Relaxed crystal structures

LiPt2Ge (Fm-3m), relaxed in r2SCAN:
{"group": "Fm-3m", "cell": {"a": 6.051}, "sites": [["Ge", "4a", 0, 0, 0], ["Li", "4b", 0.5, 0.5, 0.5], ["Pt", "8c", 0.25, 0.25, 0.25]]}

YGaGe (P-6m2), relaxed in r2SCAN:
{"group": "P-6m2", "cell": {"a": 4.202, "c": 4.03}, "sites": [["Y", "1a", 0, 0, 0], ["Ga", "1d", "1/3", "2/3", 0.5], ["Ge", "1f", "2/3", "1/3", 0.5]]}

YZnGe (P-6m2), relaxed in r2SCAN:
{"group": "P-6m2", "cell": {"a": 4.146, "c": 4.085}, "sites": [["Y", "1a", 0, 0, 0], ["Zn", "1d", "1/3", "2/3", 0.5], ["Ge", "1f", "2/3", "1/3", 0.5]]}

PtGaGe (F-43m), relaxed in PBE:
{"group": "F-43m", "cell": {"a": 6.041}, "sites": [["Pt", "4a", 0, 0, 0], ["Ge", "4c", 0.25, 0.25, 0.25], ["Ga", "4d", 0.75, 0.75, 0.75]]}

PtZnGe (F-43m), relaxed in PBE:
{"group": "F-43m", "cell": {"a": 5.997}, "sites": [["Pt", "4a", 0, 0, 0], ["Ge", "4c", 0.25, 0.25, 0.25], ["Zn", "4d", 0.75, 0.75, 0.75]]}

PtBeGe (F-43m), relaxed in PBE:
{"group": "F-43m", "cell": {"a": 5.728}, "sites": [["Pt", "4a", 0, 0, 0], ["Ge", "4c", 0.25, 0.25, 0.25], ["Be", "4d", 0.75, 0.75, 0.75]]}

YZn2Ge2 (P-3m1), relaxed in r2SCAN:
{"group": "P-3m1", "cell": {"a": 4.161, "c": 6.724}, "sites": [["Y", "1a", 0, 0, 0], ["Ge", "2d", "1/3", "2/3", 0.2552], ["Zn", "2d", "1/3", "2/3", 0.6403]]}

Pt2ZnGe3 (P-4m2), relaxed in r2SCAN:
{"group": "P-4m2", "cell": {"a": 4.236, "c": 5.941}, "sites": [["Zn", "1a", 0, 0, 0], ["Ge", "1b", 0.5, 0.5, 0], ["Ge", "1c", 0.5, 0.5, 0.5], ["Ge", "1d", 0, 0, 0.5], ["Pt", "2g", 0, 0.5, 0.2535]]}

Pt2CuGe3 (P-4m2), relaxed in r2SCAN:
{"group": "P-4m2", "cell": {"a": 4.241, "c": 5.822}, "sites": [["Cu", "1a", 0, 0, 0], ["Ge", "1b", 0.5, 0.5, 0], ["Ge", "1c", 0.5, 0.5, 0.5], ["Ge", "1d", 0, 0, 0.5], ["Pt", "2g", 0, 0.5, 0.2532]]}
